Relaxed structures from a DFT study of Cl on O's site next to interstitial H in Al2O3 (R-3c)

They can include metastable forms, forms that only their symmetry keeps from distorting, and reference structures, such as a clean host or a free molecule. Many lattices were held, and may come from another functional. Learned potentials proposed many of the starting structures, and made any amorphous part.

A supercell with the defect (32 Al, 1 Cl, 1 H and 47 O atoms, charge +2), relaxed in r2SCAN:
81
Lattice="4.7596 8.2438 0 9.5191 0 0 4.7596 -2.7479 -8.6642" pbc="T T T"
Al 9.492 -0.047 -8.446
Al 14.336 0.002 -8.408
Al 16.657 4.123 -8.43
Al 11.866 4.183 -8.351
O 12.595 0.001 -7.658
O 10.392 1.434 -7.695
O 12.728 2.643 -7.667
O 5.688 -1.365 -7.576
O 10.452 -1.378 -7.586
O 7.878 -0.11 -7.591
O 15.016 1.494 -7.575
O 8.089 2.736 -7.591
O 15.002 3.986 -7.592
O 12.631 5.636 -7.581
O 17.379 5.63 -7.588
O 10.224 4.011 -7.534
Al 7.156 1.359 -6.773
Al 9.504 5.515 -6.769
Al 14.275 5.481 -6.743
Al 11.893 1.347 -6.528
Al 7.166 -1.383 -6.265
Al 14.303 2.709 -6.265
Al 11.877 -1.41 -6.241
Al 9.503 2.789 -6.225
O 4.048 -1.475 -5.455
O 8.63 1.346 -5.456
O 6.428 2.555 -5.469
O 13.517 4.193 -5.518
O 11.026 5.462 -5.457
O 8.807 -1.501 -5.412
O 6.409 0.074 -5.434
O 11.189 0.078 -5.377
O 13.36 1.374 -5.39
O 11.153 2.61 -5.393
O 8.762 4.232 -5.405
O 15.724 5.475 -5.447
Al 7.019 4.028 -4.656
Al 4.751 -0.009 -4.561
Al 9.527 -0.016 -4.562
Al 11.957 4.083 -4.58
Al 7.122 1.249 -4.169
Al 9.726 5.503 -4.209
Al 14.283 5.501 -4.088
Al 11.894 1.381 -3.991
O 5.601 4.059 -3.437
O 8.061 -0.025 -3.262
O 5.507 1.255 -3.252
O 7.873 2.707 -3.295
O 10.467 4.106 -3.263
O 12.631 5.376 -3.266
O 10.271 6.99 -3.274
O 3.298 0.022 -3.203
O 10.235 1.268 -3.226
O 12.636 2.861 -3.241
O 14.994 6.999 -3.213
Cl 7.91 5.336 -3.109
Al 4.81 2.805 -2.454
H 7.265 2.82 -2.526
Al 9.545 2.771 -2.376
Al 11.902 6.858 -2.418
Al 7.033 7.064 -2.255
Al 4.766 0.02 -1.921
Al 9.456 0.04 -1.925
Al 11.932 4.119 -1.94
O 6.405 -0.127 -1.086
O 4.049 1.509 -1.087
O 8.775 1.515 -1.074
O 6.284 2.741 -1.098
O 10.99 2.765 -1.082
O 4.067 4.019 -1.09
O 11.195 5.606 -1.099
O 13.335 6.901 -1.075
O 1.59 -0.046 -1.027
O 8.827 4.012 -1.006
O 6.366 5.689 -0.977
O 8.579 6.924 -1.023
Al 7.135 4.169 -0.382
Al 9.583 5.541 -0.259
Al 7.135 1.313 -0.238
Al 2.393 1.408 -0.239
Al 4.695 5.541 -0.248

A supercell with the defect (32 Al, 1 Cl, 1 H and 47 O atoms, charge +2), relaxed in HSE06:
81
Lattice="4.7596 8.2438 0 9.5191 0 0 4.7596 -2.7479 -8.6642" pbc="T T T"
Al 9.493 -0.047 -8.446
Al 14.336 0.004 -8.405
Al 16.657 4.123 -8.43
Al 11.865 4.181 -8.349
O 12.594 0.002 -7.659
O 10.392 1.434 -7.696
O 12.726 2.643 -7.667
O 5.688 -1.364 -7.575
O 10.453 -1.379 -7.586
O 7.878 -0.111 -7.592
O 15.017 1.495 -7.574
O 8.09 2.736 -7.592
O 15.002 3.985 -7.592
O 12.631 5.635 -7.581
O 17.378 5.631 -7.587
O 10.223 4.012 -7.533
Al 7.157 1.359 -6.774
Al 9.504 5.516 -6.77
Al 14.275 5.481 -6.744
Al 11.892 1.347 -6.528
Al 7.166 -1.383 -6.264
Al 14.303 2.708 -6.264
Al 11.877 -1.41 -6.239
Al 9.501 2.791 -6.222
O 4.047 -1.475 -5.454
O 8.631 1.346 -5.456
O 6.428 2.554 -5.47
O 13.517 4.192 -5.519
O 11.026 5.461 -5.456
O 8.807 -1.502 -5.412
O 6.409 0.074 -5.433
O 11.189 0.078 -5.377
O 13.359 1.373 -5.39
O 11.152 2.609 -5.392
O 8.761 4.232 -5.403
O 15.723 5.476 -5.447
Al 7.017 4.028 -4.66
Al 4.751 -0.009 -4.563
Al 9.528 -0.017 -4.564
Al 11.958 4.082 -4.582
Al 7.122 1.247 -4.168
Al 9.727 5.503 -4.207
Al 14.283 5.502 -4.087
Al 11.894 1.381 -3.988
O 5.601 4.059 -3.44
O 8.062 -0.026 -3.262
O 5.507 1.255 -3.253
O 7.871 2.705 -3.292
O 10.467 4.104 -3.263
O 12.631 5.375 -3.266
O 10.27 6.99 -3.274
O 3.298 0.022 -3.204
O 10.235 1.267 -3.226
O 12.636 2.862 -3.242
O 14.994 6.999 -3.214
Cl 7.909 5.332 -3.106
Al 4.81 2.806 -2.457
H 7.266 2.818 -2.526
Al 9.546 2.77 -2.376
Al 11.902 6.857 -2.419
Al 7.033 7.067 -2.256
Al 4.767 0.021 -1.919
Al 9.455 0.041 -1.924
Al 11.933 4.119 -1.939
O 6.405 -0.127 -1.086
O 4.049 1.509 -1.087
O 8.776 1.515 -1.073
O 6.286 2.741 -1.098
O 10.99 2.765 -1.082
O 4.069 4.018 -1.092
O 11.196 5.607 -1.099
O 13.335 6.901 -1.075
O 1.59 -0.046 -1.027
O 8.828 4.013 -1.004
O 6.366 5.689 -0.975
O 8.579 6.924 -1.025
Al 7.135 4.169 -0.382
Al 9.583 5.543 -0.261
Al 7.136 1.314 -0.239
Al 2.393 1.409 -0.24
Al 4.696 5.541 -0.249

A supercell with the defect (32 Al, 1 Cl, 1 H and 47 O atoms, charge +2), relaxed in PBEsol:
81
Lattice="4.7596 8.2438 0 9.5191 0 0 4.7596 -2.7479 -8.6642" pbc="T T T"
Al 9.491 -0.044 -8.445
Al 14.337 0 -8.406
Al 16.658 4.122 -8.425
Al 11.868 4.184 -8.351
O 12.594 0 -7.659
O 10.391 1.436 -7.697
O 12.73 2.644 -7.668
O 5.691 -1.367 -7.575
O 10.455 -1.374 -7.589
O 7.877 -0.111 -7.592
O 15.013 1.497 -7.577
O 8.09 2.736 -7.59
O 15.002 3.987 -7.589
O 12.635 5.64 -7.585
O 17.379 5.631 -7.585
O 10.224 4.007 -7.536
Al 7.154 1.358 -6.774
Al 9.506 5.513 -6.77
Al 14.278 5.485 -6.746
Al 11.893 1.349 -6.531
Al 7.166 -1.382 -6.264
Al 14.302 2.712 -6.262
Al 11.88 -1.408 -6.238
Al 9.502 2.787 -6.223
O 4.049 -1.476 -5.452
O 8.629 1.344 -5.457
O 6.429 2.553 -5.468
O 13.517 4.198 -5.518
O 11.026 5.459 -5.461
O 8.809 -1.501 -5.414
O 6.407 0.075 -5.437
O 11.191 0.079 -5.375
O 13.359 1.377 -5.387
O 11.151 2.61 -5.39
O 8.762 4.235 -5.401
O 15.725 5.477 -5.444
Al 7.025 4.026 -4.652
Al 4.751 -0.007 -4.563
Al 9.527 -0.017 -4.564
Al 11.955 4.085 -4.581
Al 7.122 1.251 -4.167
Al 9.722 5.505 -4.207
Al 14.284 5.499 -4.088
Al 11.892 1.38 -3.99
O 5.607 4.06 -3.433
O 8.062 -0.025 -3.262
O 5.506 1.253 -3.253
O 7.864 2.711 -3.287
O 10.467 4.106 -3.264
O 12.631 5.375 -3.266
O 10.268 6.991 -3.271
O 3.3 0.018 -3.206
O 10.231 1.267 -3.227
O 12.636 2.862 -3.241
O 14.992 6.999 -3.216
Cl 7.912 5.323 -3.093
Al 4.809 2.802 -2.458
H 7.242 2.816 -2.5
Al 9.539 2.774 -2.381
Al 11.903 6.857 -2.419
Al 7.033 7.063 -2.261
Al 4.767 0.017 -1.921
Al 9.456 0.041 -1.923
Al 11.932 4.118 -1.937
O 6.405 -0.13 -1.086
O 4.052 1.511 -1.092
O 8.777 1.517 -1.071
O 6.294 2.739 -1.119
O 10.99 2.764 -1.083
O 4.071 4.016 -1.09
O 11.199 5.606 -1.098
O 13.335 6.903 -1.075
O 1.588 -0.047 -1.025
O 8.832 4.011 -1.013
O 6.366 5.691 -0.988
O 8.578 6.923 -1.023
Al 7.137 4.171 -0.391
Al 4.697 5.542 -0.251
Al 9.583 5.541 -0.262
Al 7.137 1.313 -0.24
Al 2.395 1.408 -0.243

A supercell with the defect (32 Al, 1 Cl, 1 H and 47 O atoms, charge +2), relaxed in RPBE:
81
Lattice="4.7596 8.2438 0 9.5191 0 0 4.7596 -2.7479 -8.6642" pbc="T T T"
Al 9.49 -0.044 -8.444
Al 14.336 -0.001 -8.406
Al 16.657 4.122 -8.426
Al 11.867 4.183 -8.352
O 12.598 -0.001 -7.653
O 10.386 1.434 -7.689
O 12.727 2.648 -7.663
O 5.686 -1.367 -7.575
O 10.45 -1.375 -7.588
O 7.878 -0.108 -7.591
O 15.015 1.493 -7.577
O 8.085 2.736 -7.591
O 15.004 3.99 -7.589
O 12.637 5.635 -7.585
O 17.38 5.626 -7.586
O 10.226 4.01 -7.537
Al 7.154 1.359 -6.775
Al 9.505 5.512 -6.77
Al 14.278 5.485 -6.744
Al 11.892 1.349 -6.529
Al 7.166 -1.382 -6.264
Al 14.301 2.712 -6.263
Al 11.881 -1.407 -6.239
Al 9.502 2.785 -6.225
O 4.046 -1.473 -5.452
O 8.633 1.344 -5.457
O 6.427 2.558 -5.467
O 13.517 4.194 -5.515
O 11.03 5.459 -5.461
O 8.806 -1.498 -5.414
O 6.404 0.072 -5.437
O 11.189 0.076 -5.375
O 13.363 1.377 -5.388
O 11.149 2.614 -5.39
O 8.76 4.23 -5.402
O 15.729 5.478 -5.444
Al 7.024 4.03 -4.652
Al 4.751 -0.008 -4.563
Al 9.526 -0.017 -4.564
Al 11.956 4.084 -4.58
Al 7.121 1.251 -4.168
Al 9.722 5.504 -4.208
Al 14.285 5.499 -4.086
Al 11.893 1.381 -3.989
O 5.609 4.064 -3.425
O 8.057 -0.025 -3.262
O 5.508 1.257 -3.253
O 7.87 2.711 -3.289
O 10.464 4.105 -3.264
O 12.633 5.378 -3.266
O 10.27 6.987 -3.271
O 3.296 0.018 -3.207
O 10.233 1.271 -3.227
O 12.639 2.859 -3.241
O 14.994 6.995 -3.216
Cl 7.914 5.329 -3.098
Al 4.811 2.804 -2.456
H 7.255 2.818 -2.514
Al 9.542 2.774 -2.379
Al 11.902 6.857 -2.419
Al 7.032 7.062 -2.262
Al 4.766 0.017 -1.921
Al 9.455 0.041 -1.924
Al 11.933 4.118 -1.937
O 6.402 -0.127 -1.086
O 4.049 1.507 -1.091
O 8.775 1.514 -1.071
O 6.293 2.738 -1.116
O 10.994 2.764 -1.082
O 4.069 4.019 -1.09
O 11.196 5.602 -1.099
O 13.338 6.903 -1.076
O 1.586 -0.045 -1.026
O 8.829 4.015 -1.017
O 6.362 5.684 -0.995
O 8.581 6.923 -1.023
Al 7.136 4.169 -0.392
Al 4.696 5.542 -0.252
Al 9.583 5.542 -0.263
Al 7.135 1.312 -0.24
Al 2.395 1.408 -0.243
